Relaxed structures from a DFT study of interstitial B in GaAl7N8 (Cm)

They can include metastable forms and reference structures, such as a clean host or a free molecule. Learned potentials proposed many of the starting structures, and made any amorphous part.

A periodic cell (Al28BGa4N32, charge +3), relaxed in r2SCAN:
65
Lattice="-5.0094 -6.2314 -5.3961 5.0094 -6.2314 5.3961 -5.0098 -6.2314 5.3975" pbc="T T T"
Al -5.11 -7.621 -2.591
N -4.333 -9.348 -2.107
Al -2.342 -9.346 -1.789
N -4.385 -6.18 -1.773
Al -2.476 -6.208 -1.803
Al -2.504 -3.115 -1.836
N -6.937 -9.345 -0.02
N -1.892 -9.347 0.013
N -1.92 -6.204 0.015
N -1.929 -3.114 -0.015
Ga -5.023 -9.347 0.065
Al -7.49 -10.914 0.904
N -4.372 -10.936 0.874
Al -2.476 -10.906 0.91
N 0.635 -10.893 0.931
N -4.372 -7.757 0.873
Al -2.475 -7.787 0.91
N 0.634 -7.798 0.932
Al -2.515 -4.666 0.911
N 0.663 -4.41 1.058
N 0.664 -1.825 1.058
B 0.773 -3.119 1.794
N -6.869 -14.003 2.721
Al -4.971 -14.014 2.722
N -1.927 -14.008 2.718
N -6.888 -10.901 2.688
Al -5 -10.906 2.661
N -1.885 -10.903 2.698
Al 0.006 -10.876 2.71
Al -4.999 -7.787 2.66
N -1.885 -7.79 2.699
Al 0.007 -7.817 2.711
N -1.927 -4.686 2.719
Al -0.102 -4.843 2.808
N -4.386 -9.346 3.528
N -4.415 -15.578 3.62
Al -2.528 -15.578 3.6
N -4.379 -12.425 3.578
Al -2.501 -12.427 3.607
Al -2.477 -9.347 3.582
N 0.633 -9.347 3.558
N -4.378 -6.268 3.577
Al -2.501 -6.266 3.609
N 0.624 -6.282 3.625
Al 2.533 -6.253 3.592
Al -5.112 -9.345 5.188
Ga -5.026 -18.627 5.359
Al -4.99 -15.576 5.415
Ga -5.023 -12.522 5.364
N -1.897 -12.456 5.398
Al 0.017 -12.438 5.41
N -1.922 -9.347 5.392
Ga 0.034 -9.347 5.394
Al 0.017 -6.256 5.412
N 3.088 -6.256 5.41
N -1.898 -6.238 5.4
Al -2.481 -14.008 6.301
Al -2.355 -10.909 6.311
N 0.617 -10.935 6.337
Al -2.358 -7.787 6.312
N 0.615 -7.758 6.338
Al 2.493 -7.794 6.307
N -1.877 -14.024 8.085
N -1.859 -10.921 8.117
Al 0.039 -10.91 8.117

A periodic cell (Al28BGa4N32, charge +1), relaxed in r2SCAN:
65
Lattice="-5.0094 -6.2314 -5.3961 5.0094 -6.2314 5.3961 -5.0098 -6.2314 5.3975" pbc="T T T"
Al -5.118 -7.691 -2.613
N -4.408 -9.359 -1.996
Al -2.408 -9.359 -1.932
N -4.408 -6.213 -1.775
Al -2.481 -6.215 -1.788
Al -2.494 -3.128 -1.828
N -6.954 -9.358 0.008
Ga -5.016 -9.361 0.004
N -1.916 -9.359 -0.044
Al -0.007 -9.359 0
N -1.934 -6.214 0.021
Ga -0.002 -6.239 0.004
N -1.942 -3.128 0
Ga 0 -0.018 0.004
Al -7.498 -10.945 0.911
N -4.388 -10.949 0.885
Al -2.486 -10.911 0.877
N 0.622 -10.907 0.921
N -4.39 -7.771 0.885
Al -2.489 -7.808 0.877
N 0.62 -7.812 0.922
Al -2.512 -4.686 0.928
N 0.603 -4.501 1.027
N 0.605 -1.758 1.029
B 1.124 -3.126 1.821
Al -4.948 -14.005 2.744
N -1.944 -14.013 2.742
N -6.891 -10.908 2.7
Al -4.999 -10.913 2.676
N -1.887 -10.912 2.672
Al 0.006 -10.898 2.7
Al -5 -7.806 2.676
N -1.888 -7.807 2.672
Al 0.005 -7.821 2.701
N -1.944 -4.705 2.741
N -6.805 -13.946 2.767
Al -0.108 -4.796 2.783
N 0.648 -9.359 3.539
N -4.4 -15.592 3.618
Al -2.525 -15.591 3.623
N -4.361 -12.419 3.596
Al -2.49 -12.417 3.637
N -4.4 -9.359 3.571
Al -2.479 -9.36 3.565
N -4.361 -6.3 3.596
Al -2.49 -6.301 3.637
N 0.602 -6.274 3.621
Al 2.528 -6.271 3.608
Al -5.109 -9.361 5.278
N -1.855 -9.359 5.306
N -1.912 -12.422 5.438
Al -0.008 -12.441 5.424
Ga 0.056 -9.358 5.385
N -1.913 -6.296 5.438
Al -0.008 -6.276 5.424
N 3.076 -6.274 5.417
Al -2.491 -14.004 6.307
N 0.629 -10.946 6.346
N 0.629 -7.771 6.346
Al 2.498 -7.802 6.325
Al -2.421 -10.795 6.389
Al -2.419 -7.923 6.389
N -1.882 -14.042 8.096
Al 0.06 -10.945 8.139
N -1.796 -11.003 8.163

A periodic cell (Al28BGa4N32, charge -1), relaxed in r2SCAN:
65
Lattice="-5.0094 -6.2314 -5.3961 5.0094 -6.2314 5.3961 -5.0098 -6.2314 5.3975" pbc="T T T"
Al -5.038 -7.733 -2.646
N -4.365 -9.325 -1.871
Al -2.465 -9.325 -1.876
N -4.409 -6.173 -1.787
Al -2.505 -6.164 -1.806
Al -2.385 -3.094 -1.803
N -1.903 -9.325 -0.053
N -1.947 -6.2 -0.055
N -6.935 -9.325 -0.02
Ga -4.991 -9.324 -0.031
N -1.766 -3.094 -0.002
Al -2.508 -10.91 0.799
Al -2.508 -7.741 0.8
Al -7.487 -10.872 0.879
N -4.395 -10.922 0.877
N 0.648 -10.822 0.882
N 0.649 -7.828 0.883
N -4.395 -7.728 0.878
Al -2.372 -4.644 0.909
N 0.473 -4.796 0.996
N 0.474 -1.392 0.995
N -1.857 -10.949 2.533
N -1.859 -7.704 2.536
Al -4.959 -13.983 2.674
N -1.896 -14.004 2.75
N -6.862 -13.938 2.744
N -6.874 -10.892 2.662
Al -4.988 -10.889 2.669
Al 0.041 -10.855 2.672
Al -4.989 -7.761 2.67
Al 0.039 -7.796 2.672
N -1.898 -4.647 2.75
Al -0.03 -4.686 2.751
Al -2.506 -9.328 3.25
N -4.355 -12.425 3.547
N -4.402 -9.325 3.504
N 0.758 -9.325 3.504
N -4.357 -6.225 3.547
N -4.416 -15.556 3.577
Al -2.518 -15.556 3.593
Al -2.47 -12.408 3.574
Al 2.504 -6.255 3.59
Al -2.471 -6.243 3.574
N 0.6 -6.247 3.609
B -1.739 -9.327 5.06
N 3.062 -6.22 5.341
Ga -5.035 -18.608 5.358
Al -5.002 -15.556 5.37
Ga -5.036 -12.506 5.358
N -1.892 -12.404 5.401
Al 0.034 -12.388 5.407
Al -4.735 -9.325 5.449
Ga 0.178 -9.326 5.42
Al 0.032 -6.262 5.407
N -1.893 -6.246 5.402
N -2.837 -9.325 5.913
Al -2.477 -14.009 6.274
N 0.76 -10.95 6.347
Al 2.638 -7.776 6.305
N 0.76 -7.701 6.344
Al -2.651 -11.036 6.465
Al -2.65 -7.614 6.465
N -1.866 -13.989 8.059
N -1.854 -10.943 8.141
Al 0.049 -10.897 8.072

A periodic cell (Al28BGa4N32, charge -3), relaxed in r2SCAN:
65
Lattice="-5.0094 -6.2314 -5.3961 5.0094 -6.2314 5.3961 -5.0098 -6.2314 5.3975" pbc="T T T"
Al -4.985 -7.798 -2.717
Al -2.516 -6.267 -1.96
N -4.435 -6.235 -1.86
N -4.343 -9.307 -1.808
Al -2.473 -3.178 -1.775
Al -2.413 -9.095 -1.649
N -1.955 -7.494 -0.72
Ga -4.994 -9.367 0.004
N -6.947 -9.328 -0.009
Al -0.056 -9.307 0.027
Al -4.807 -6.213 0.025
B -1.945 -6.18 0.017
N -1.897 -3.083 0.027
Al -0.004 -3.145 0.013
Ga 0.013 -6.118 0.083
N -1.884 -9.649 0.176
Al -7.503 -10.906 0.832
N -4.43 -10.992 0.936
N 0.642 -10.875 0.904
N 0.678 -7.822 0.939
Al -2.561 -4.643 0.928
N 0.587 -1.577 0.864
Al -2.544 -11.069 0.981
Al -2.501 -7.95 0.953
N -4.408 -7.819 0.969
N 0.766 -4.536 0.99
N -6.887 -14.015 2.348
N -6.899 -10.895 2.596
Al -5.062 -13.987 2.714
N -1.882 -14.028 2.711
Al -5.024 -10.951 2.724
N -1.89 -10.972 2.741
Al 0.006 -10.91 2.68
N -1.873 -7.883 2.748
Al -5.02 -7.801 2.719
Al 0.021 -7.795 2.684
N -1.867 -4.578 2.726
Al 0.048 -4.622 2.707
Al -2.469 -6.221 3.446
N -4.38 -6.223 3.531
N -4.428 -15.548 3.623
Al -2.524 -15.545 3.613
N -4.321 -12.469 3.568
N -4.426 -9.376 3.598
Al -2.517 -9.42 3.578
N 0.644 -9.36 3.552
N 0.594 -6.223 3.591
Al 2.502 -6.201 3.612
Al -2.445 -12.495 3.668
N -1.942 -9.376 5.322
N -1.92 -6.213 5.269
Ga -0.016 -9.309 5.386
Al -0.025 -6.252 5.381
N 3.055 -6.303 5.4
N -1.808 -12.463 5.454
Al -2.542 -7.794 6.107
Al -2.458 -14.011 6.329
Al 2.512 -7.813 6.319
N 0.637 -7.743 6.311
Al -2.394 -10.873 6.364
N 0.531 -10.84 6.379
N -1.898 -14.022 8.141
Al -0.031 -10.864 8.142
N -1.892 -10.856 8.187
Ga -0.014 -12.438 10.772

A periodic cell (Al28BGa4N32, charge -2, atomic moments summing to 0.5 μB), relaxed in r2SCAN:
65
Lattice="-5.0094 -6.2314 -5.3961 5.0094 -6.2314 5.3961 -5.0098 -6.2314 5.3975" pbc="T T T"
Al -4.994 -7.802 -2.716
Al -2.551 -6.302 -2.014
N -4.343 -9.305 -1.805
N -4.439 -6.232 -1.847
Al -2.479 -3.149 -1.789
Al -2.41 -9.12 -1.66
N -1.929 -7.451 -0.702
Ga -5.003 -9.371 0.001
N -6.949 -9.336 -0.002
Al -0.04 -9.312 0.029
Al -4.876 -6.218 0.022
B -1.878 -6.187 0.018
N -1.899 -3.104 0.013
Al 0.003 -3.139 0.012
N -1.887 -9.63 0.159
N -4.43 -10.984 0.937
Al -7.501 -10.906 0.855
N 0.641 -10.873 0.912
Al -2.539 -8.007 0.947
N 0.678 -7.82 0.941
Al -2.574 -4.625 0.94
N 0.587 -1.575 0.872
Al -2.541 -11.064 0.972
N -4.416 -7.805 0.961
N 0.768 -4.53 0.99
N -6.892 -14.032 2.374
N -6.906 -10.911 2.643
Al -5.049 -13.992 2.712
N -1.882 -14.037 2.71
N -1.89 -10.961 2.733
Al -5.017 -10.945 2.723
Al 0.001 -10.901 2.683
Al -5.02 -7.793 2.723
N -1.887 -7.848 2.716
Al 0.019 -7.787 2.683
N -1.872 -4.609 2.719
Al 0.052 -4.623 2.708
N 0.639 -9.352 3.549
N -4.379 -6.222 3.538
Al -2.475 -6.219 3.501
N -4.426 -15.552 3.622
Al -2.522 -15.558 3.613
N -4.319 -12.466 3.56
N -4.424 -9.368 3.595
Al -2.515 -9.405 3.57
N 0.592 -6.222 3.591
Al 2.501 -6.199 3.61
Al -2.446 -12.492 3.651
N -1.937 -9.365 5.316
N -1.914 -6.215 5.302
Ga -5.023 -18.669 5.381
N -1.828 -12.46 5.445
Ga -0.013 -9.308 5.383
Al -0.016 -6.252 5.385
N 3.055 -6.304 5.399
Ga -4.918 -12.354 5.469
Al -2.541 -7.801 6.121
Al -2.46 -14.013 6.325
Al 2.515 -7.82 6.314
N 0.639 -7.748 6.314
Al -2.395 -10.862 6.36
N 0.531 -10.857 6.368
N -1.895 -14.015 8.132
Al -0.029 -10.867 8.142
N -1.891 -10.854 8.182

A periodic cell (Al28BGa4N32, atomic moments summing to 0.6 μB), relaxed in r2SCAN:
65
Lattice="-5.0094 -6.2314 -5.3961 5.0094 -6.2314 5.3961 -5.0098 -6.2314 5.3975" pbc="T T T"
Al -5.04 -7.743 -2.648
N -4.367 -9.325 -1.866
Al -2.471 -9.325 -1.834
N -4.411 -6.179 -1.793
Al -2.506 -6.172 -1.798
Al -2.365 -3.094 -1.83
N -6.941 -9.325 -0.019
Ga -4.996 -9.324 -0.026
N -1.899 -9.325 -0.026
N -1.95 -6.204 -0.037
N -1.8 -3.094 -0.008
Al -2.504 -10.905 0.824
Al -2.504 -7.746 0.825
Al -7.491 -10.869 0.881
N -4.391 -10.919 0.886
N 0.642 -10.834 0.883
N 0.642 -7.816 0.884
N -4.39 -7.73 0.887
Al -2.389 -4.649 0.912
N 0.486 -4.755 0.979
N 0.487 -1.434 0.979
N -1.867 -10.924 2.59
N -1.867 -7.727 2.591
N -6.884 -13.957 2.737
Al -4.975 -13.992 2.678
N -1.901 -14.002 2.74
N -6.871 -10.903 2.664
Al -4.994 -10.902 2.668
Al 0.046 -10.863 2.667
Al 0.046 -7.788 2.667
Al -4.993 -7.748 2.669
Al -0.03 -4.677 2.748
N -1.901 -4.648 2.741
Al -2.55 -9.326 3.257
N -4.363 -12.433 3.545
N -4.411 -9.325 3.522
N 0.784 -9.325 3.462
N -4.362 -6.216 3.545
N -4.421 -15.556 3.578
Al -2.521 -15.557 3.592
Al -2.479 -12.423 3.583
Al -2.478 -6.227 3.583
N 0.598 -6.24 3.604
Al 2.503 -6.246 3.599
B -1.625 -9.326 5.081
Ga 0.307 -9.326 5.348
Ga -5.035 -18.619 5.358
Al -4.999 -15.556 5.374
Ga -5.037 -12.496 5.359
N -1.897 -12.41 5.402
Al 0.027 -12.402 5.402
Al -4.793 -9.325 5.437
N -1.897 -6.241 5.402
Al 0.028 -6.248 5.402
N 3.06 -6.215 5.359
N -2.73 -9.325 5.814
Al -2.481 -14.011 6.278
N 0.728 -10.936 6.332
Al 2.621 -7.771 6.308
N 0.728 -7.715 6.332
Al -2.655 -11.054 6.457
Al -2.654 -7.597 6.456
N -1.861 -13.978 8.061
N -1.874 -10.925 8.133
Al 0.035 -10.889 8.074

A periodic cell (Al28BGa4N32, charge +2, atomic moments summing to 0.6 μB), relaxed in r2SCAN:
65
Lattice="-5.0094 -6.2314 -5.3961 5.0094 -6.2314 5.3961 -5.0098 -6.2314 5.3975" pbc="T T T"
Al -5.11 -7.658 -2.612
N -4.358 -9.347 -2.043
Al -2.38 -9.347 -1.837
N -4.398 -6.195 -1.78
Al -2.482 -6.208 -1.801
Al -2.499 -3.115 -1.836
N -6.945 -9.346 -0.014
Ga -5.016 -9.347 0.019
N -1.898 -9.346 -0.011
N -1.93 -6.203 0.013
N -1.935 -3.115 -0.011
Al -7.495 -10.92 0.903
N -4.38 -10.935 0.876
Al -2.482 -10.903 0.894
N 0.628 -10.895 0.924
N -4.38 -7.758 0.876
Al -2.481 -7.79 0.894
N 0.628 -7.798 0.924
Al -2.517 -4.669 0.915
N 0.646 -4.454 1.036
N 0.646 -1.776 1.035
B 0.996 -3.115 1.802
N -6.848 -13.978 2.735
Al -4.967 -14.004 2.728
N -1.933 -14.006 2.722
N -6.89 -10.9 2.69
Al -4.999 -10.901 2.666
N -1.887 -10.9 2.686
Al 0.006 -10.883 2.704
Al -4.999 -7.792 2.665
N -1.887 -7.792 2.686
Al 0.006 -7.809 2.704
N -1.933 -4.687 2.723
Al -0.1 -4.804 2.785
N 0.638 -9.346 3.546
N -4.411 -15.578 3.613
Al -2.528 -15.578 3.603
N -4.373 -12.418 3.585
Al -2.496 -12.42 3.616
N -4.396 -9.346 3.553
Al -2.481 -9.346 3.575
N -4.373 -6.275 3.585
Al -2.496 -6.273 3.616
N 0.612 -6.266 3.616
Al 2.528 -6.253 3.596
Al -5.108 -9.346 5.241
Ga -5.017 -18.673 5.386
Al -4.999 -15.578 5.404
Ga -5.018 -12.483 5.386
N -1.903 -12.44 5.411
Al 0.006 -12.437 5.411
N -1.897 -9.346 5.356
Ga 0.04 -9.347 5.387
N -1.902 -6.253 5.411
Al 0.007 -6.256 5.411
N 3.08 -6.258 5.41
Al -2.485 -14.005 6.3
Al -2.393 -10.867 6.334
N 0.619 -10.935 6.338
Al -2.393 -7.826 6.334
N 0.619 -7.759 6.338
Al 2.493 -7.792 6.311
N -1.88 -14.024 8.087
N -1.838 -10.946 8.131
Al 0.043 -10.921 8.124

A periodic cell (Al28BGa4N32, charge +1), relaxed in r2SCAN:
65
Lattice="-5.0094 -6.2314 -5.3961 5.0094 -6.2314 5.3961 -5.0098 -6.2314 5.3975" pbc="T T T"
Al -5.019 -7.775 -2.707
N -4.39 -9.317 -1.822
Al -2.469 -9.32 -1.791
N -4.414 -6.233 -1.829
Al -2.544 -6.232 -1.849
Al -2.469 -3.145 -1.791
N -7.007 -9.287 0.032
Ga -5.053 -9.312 0.017
N -1.889 -9.315 0.018
Al 0.007 -9.314 0.015
Al -4.963 -6.234 -0.016
N -2.03 -6.233 -0.016
N -1.886 -3.152 0.018
Al 0.009 -3.157 0.018
Al -7.516 -10.888 0.898
N -4.405 -10.935 0.866
Al -2.502 -10.902 0.864
N 0.605 -10.853 0.913
N -4.399 -7.76 0.942
Al -2.533 -7.803 0.92
Al -2.532 -4.663 0.919
N 0.606 -1.616 0.914
N 0.571 -7.647 1.02
N 0.572 -4.828 1.028
B 1.078 -6.221 1.803
N -6.907 -14.003 2.689
Al -5.014 -14.018 2.652
N -1.903 -14.023 2.661
N -6.907 -10.924 2.688
Al -5.014 -10.91 2.653
N -1.903 -10.904 2.661
Al -0.009 -10.922 2.688
Al -4.968 -7.82 2.738
N -1.971 -7.822 2.736
N -1.973 -4.644 2.737
Al -0.136 -7.911 2.772
Al -0.141 -4.552 2.778
N 0.553 -6.23 3.405
Al 2.569 -6.232 3.447
N -4.373 -12.464 3.506
N -4.414 -15.517 3.626
Al -2.539 -15.516 3.624
Al -2.461 -12.464 3.561
N -4.414 -9.412 3.627
Al -2.538 -9.412 3.624
N 0.62 -9.378 3.572
N -4.39 -6.234 3.574
Al -2.524 -6.234 3.619
Ga -5.163 -12.469 5.211
N -1.815 -12.466 5.304
N 3.015 -6.233 5.332
N -1.997 -9.411 5.429
Ga -0.042 -9.386 5.411
N -1.895 -6.233 5.391
Al 0.004 -6.233 5.365
Ga 4.971 -6.235 5.388
N 0.61 -10.939 6.337
Al -2.506 -7.81 6.295
N 0.605 -7.763 6.261
Al 2.508 -7.796 6.26
Al -2.445 -13.885 6.383
Al -2.437 -11.044 6.384
Al 0.044 -10.879 8.134
N -1.815 -14.1 8.151
N -1.811 -10.827 8.152

A periodic cell (Al28BGa4N32, atomic moments summing to 0.7 μB), relaxed in r2SCAN:
65
Lattice="-5.0094 -6.2314 -5.3961 5.0094 -6.2314 5.3961 -5.0098 -6.2314 5.3975" pbc="T T T"
Al -5.009 -7.77 -2.707
N -4.398 -9.338 -1.891
Al -2.527 -9.316 -1.869
Al -7.503 -9.351 -1.786
N -4.419 -6.198 -1.801
Al -2.493 -6.2 -1.812
Al -2.457 -3.125 -1.797
N -2.04 -9.213 -0.096
Al -0.166 -9.121 -0.072
N -6.873 -9.328 -0.018
Ga -4.909 -9.344 -0.035
Al -5.006 -6.229 0.02
N -1.968 -6.195 0.004
Ga -0.018 -6.197 0.008
Al 0.004 -3.152 0.006
N -1.889 -3.115 0.015
Al -7.15 -10.939 0.896
N -4.311 -10.932 0.914
Al -2.293 -10.854 0.927
N 0.629 -7.775 0.911
N -4.409 -7.748 0.91
Al -2.542 -7.739 0.904
Al -2.508 -4.651 0.915
N 0.631 -4.648 0.92
N 0.642 -1.659 0.923
N -0.277 -10.527 1.127
N -6.903 -13.984 2.678
Al -5.007 -14.008 2.692
N -1.891 -14.017 2.715
N -6.791 -10.902 2.739
Al -4.89 -10.912 2.715
Al -5.018 -7.814 2.66
N -1.881 -7.809 2.683
Al 0.02 -7.804 2.693
N -1.896 -4.668 2.703
Al 0.004 -4.673 2.689
N -2.043 -10.909 2.863
Al -0.164 -10.839 2.944
N -4.346 -6.272 3.462
N -4.42 -15.573 3.621
N -4.397 -12.496 3.588
N -4.425 -9.322 3.612
Al -2.546 -9.309 3.639
N 0.652 -9.323 3.618
Al -2.442 -6.242 3.59
N 0.622 -6.229 3.561
Al 2.505 -6.232 3.567
Al -2.526 -12.501 3.651
Ga -5.027 -6.45 5.243
N -1.892 -12.473 5.426
N -1.939 -9.339 5.419
Ga 0.008 -9.316 5.443
N -1.749 -6.287 5.354
N 3.057 -6.265 5.364
Al 0.133 -6.246 5.378
B -4.138 -17.353 6.196
Al -2.486 -14.039 6.3
Al -2.488 -10.91 6.303
N 0.612 -10.925 6.327
Al -2.47 -7.765 6.287
N 0.658 -7.759 6.346
Al 2.53 -7.797 6.315
N -1.896 -14.028 8.092
N -1.885 -10.899 8.098
Al 0.01 -10.907 8.106

A periodic cell (Al28BGa4N32, charge -1), relaxed in r2SCAN:
65
Lattice="-5.0094 -6.2314 -5.3961 5.0094 -6.2314 5.3961 -5.0098 -6.2314 5.3975" pbc="T T T"
Al -5.046 -7.885 -2.719
N -4.385 -9.388 -1.848
Al -2.495 -9.299 -1.803
N -4.561 -6.41 -1.809
Al -2.655 -6.005 -1.816
Al -2.116 -3.2 -1.808
Al -4.991 -12.444 -0.006
N -6.972 -9.316 -0.022
Ga -5.015 -9.32 -0.023
N -1.887 -9.308 0
Al 0.014 -9.322 0.02
N -1.985 -6.175 -0.028
Ga -0.031 -6.176 -0.03
N -1.804 -3.064 0.041
N -4.326 -10.898 0.847
Al -7.458 -10.891 0.885
Al -2.472 -10.874 0.864
N 0.646 -10.89 0.861
N 0.608 -7.76 0.872
N -4.405 -7.735 0.902
Al -2.523 -7.742 0.859
Al -2.55 -4.614 0.858
N 0.618 -4.634 0.935
N 0.625 -1.565 0.924
Al -0.008 -11.06 2.594
N -6.645 -10.942 2.563
Al -4.829 -10.925 2.647
Al -0.085 -7.744 2.611
N -1.917 -14.046 2.693
N -6.944 -13.936 2.742
N -1.905 -10.906 2.685
Al -4.958 -7.762 2.68
N -1.967 -7.737 2.659
Al -0.015 -4.68 2.695
N -1.916 -4.645 2.682
Al -5.044 -13.938 2.79
N -4.446 -15.551 3.613
Al -2.546 -15.568 3.579
Al -2.437 -12.48 3.618
N -4.311 -12.433 3.603
N -4.384 -9.327 3.59
Al -2.448 -9.314 3.596
N -4.389 -6.215 3.557
Al -2.502 -6.195 3.578
N 0.583 -6.233 3.574
Al 2.484 -6.239 3.587
N 1.327 -10.448 3.71
B 0.548 -9.301 3.723
N -1.903 -12.438 5.432
Al -0.007 -12.423 5.394
Al -4.927 -9.331 5.419
N -2.015 -9.313 5.445
Ga -5.01 -6.247 5.369
N -1.889 -6.219 5.367
N 3.063 -6.222 5.384
Ga -0.04 -9.204 5.595
Al -2.512 -13.998 6.305
Al -2.506 -10.895 6.329
Al 2.499 -7.767 6.309
Al -2.506 -7.731 6.34
N 0.571 -10.904 6.389
N 0.621 -7.62 6.466
N -1.868 -14.02 8.097
N -1.914 -10.892 8.125
Al -0.022 -10.886 8.136

A periodic cell (Al28BGa4N32, charge -1), relaxed in r2SCAN:
65
Lattice="-5.0094 -6.2314 -5.3961 5.0094 -6.2314 5.3961 -5.0098 -6.2314 5.3975" pbc="T T T"
Al -5.004 -7.772 -2.722
N -4.399 -9.346 -1.899
Al -2.528 -9.312 -1.88
Al -7.497 -9.354 -1.779
N -4.414 -6.199 -1.805
Al -2.489 -6.195 -1.817
Al -2.445 -3.132 -1.791
N -2.048 -9.177 -0.125
Al -0.163 -9.128 -0.053
Ga -4.905 -9.362 -0.036
N -6.86 -9.329 -0.017
Al -5.001 -6.232 0.015
N -1.967 -6.188 0.005
Ga -0.016 -6.203 0.001
N -1.887 -3.119 0.022
Al -7.263 -10.91 0.934
N -4.275 -10.932 0.914
Al -2.251 -10.847 0.926
N -4.41 -7.758 0.896
N 0.642 -7.763 0.906
Al -2.544 -7.737 0.902
N 0.633 -4.659 0.911
Al -2.511 -4.65 0.917
N 0.648 -1.698 0.921
N -0.384 -10.444 1.178
Al -5.016 -7.825 2.65
N -6.902 -13.98 2.671
Al -5.007 -14.017 2.693
N -1.889 -14.022 2.714
Al -4.871 -10.919 2.705
N -1.876 -7.81 2.686
Al 0.023 -7.825 2.682
N -1.891 -4.667 2.7
Al 0.008 -4.681 2.682
N -6.759 -10.902 2.758
N -2.051 -10.919 2.907
Al -0.148 -10.819 2.929
N -4.336 -6.298 3.409
N -4.416 -15.58 3.62
N -4.391 -12.509 3.585
N -4.419 -9.326 3.609
Al -2.541 -9.312 3.643
N 0.673 -9.316 3.637
Al -2.448 -6.241 3.59
N 0.616 -6.236 3.561
Al 2.507 -6.239 3.575
Al -2.52 -12.51 3.659
Ga -4.98 -6.418 5.243
N -1.884 -12.478 5.433
Al -5.004 -9.387 5.399
N -1.932 -9.332 5.425
Ga 0.012 -9.312 5.444
N -1.768 -6.263 5.364
N 3.061 -6.275 5.353
Al 0.12 -6.229 5.387
B -4.24 -17.363 6.2
Al -2.48 -14.044 6.3
Al -2.485 -10.911 6.299
N 0.611 -10.924 6.324
Al -2.481 -7.755 6.283
N 0.657 -7.754 6.348
Al 2.538 -7.785 6.307
N -1.895 -14.036 8.09
N -1.885 -10.902 8.095
Al 0.014 -10.924 8.111

A periodic cell (Al28BGa4N32, charge -1, atomic moments summing to 1.2 μB), relaxed in r2SCAN:
65
Lattice="-5.0094 -6.2314 -5.3961 5.0094 -6.2314 5.3961 -5.0098 -6.2314 5.3975" pbc="T T T"
Al -5.012 -7.779 -2.707
N -4.398 -9.352 -1.9
Al -2.527 -9.308 -1.883
Al -7.511 -9.359 -1.771
N -4.429 -6.235 -1.762
Al -2.508 -6.188 -1.834
Al -2.455 -3.135 -1.798
N -2.047 -9.188 -0.129
Al -0.13 -9.174 -0.083
N -6.838 -9.318 -0.016
Ga -4.891 -9.344 -0.031
Al -5.011 -6.238 0.035
N -1.967 -6.185 -0.006
Ga -0.019 -6.21 -0.001
Al 0.002 -3.154 0.002
N -1.891 -3.116 0.017
Al -7.23 -10.932 0.888
N -4.285 -10.931 0.912
Al -2.267 -10.833 0.938
N 0.637 -7.781 0.897
N -4.398 -7.748 0.927
Al -2.531 -7.737 0.893
Al -2.512 -4.651 0.914
N 0.627 -4.656 0.913
N 0.63 -1.674 0.919
N -0.361 -10.443 1.17
N -6.91 -13.973 2.664
Al -5.016 -14.002 2.677
N -1.895 -14.026 2.716
N -6.768 -10.892 2.735
Al -4.877 -10.91 2.707
Al -5.014 -7.818 2.673
N -1.877 -7.812 2.682
Al 0.024 -7.832 2.679
N -1.895 -4.672 2.701
Al 0.005 -4.685 2.684
N -2.051 -10.929 2.9
Al -0.133 -10.884 2.902
N -4.351 -6.277 3.468
N -4.425 -15.555 3.577
N -4.399 -12.501 3.581
N -4.414 -9.322 3.616
Al -2.533 -9.32 3.643
N 0.657 -9.345 3.621
Al -2.451 -6.24 3.592
N 0.625 -6.243 3.555
Al 2.513 -6.232 3.576
Al -2.528 -12.513 3.663
Ga -4.993 -6.395 5.287
N -1.752 -6.28 5.347
N -1.894 -12.479 5.441
N -1.94 -9.331 5.429
Ga 0.008 -9.32 5.436
N 3.069 -6.259 5.369
Al 0.129 -6.234 5.375
B -4.17 -17.3 6.229
Al -2.481 -14.047 6.304
Al -2.491 -10.911 6.301
N 0.61 -10.928 6.329
N 0.658 -7.753 6.332
Al 2.533 -7.788 6.313
Al -2.489 -7.747 6.283
N -1.895 -14.031 8.099
N -1.884 -10.899 8.095
Al 0.014 -10.909 8.111
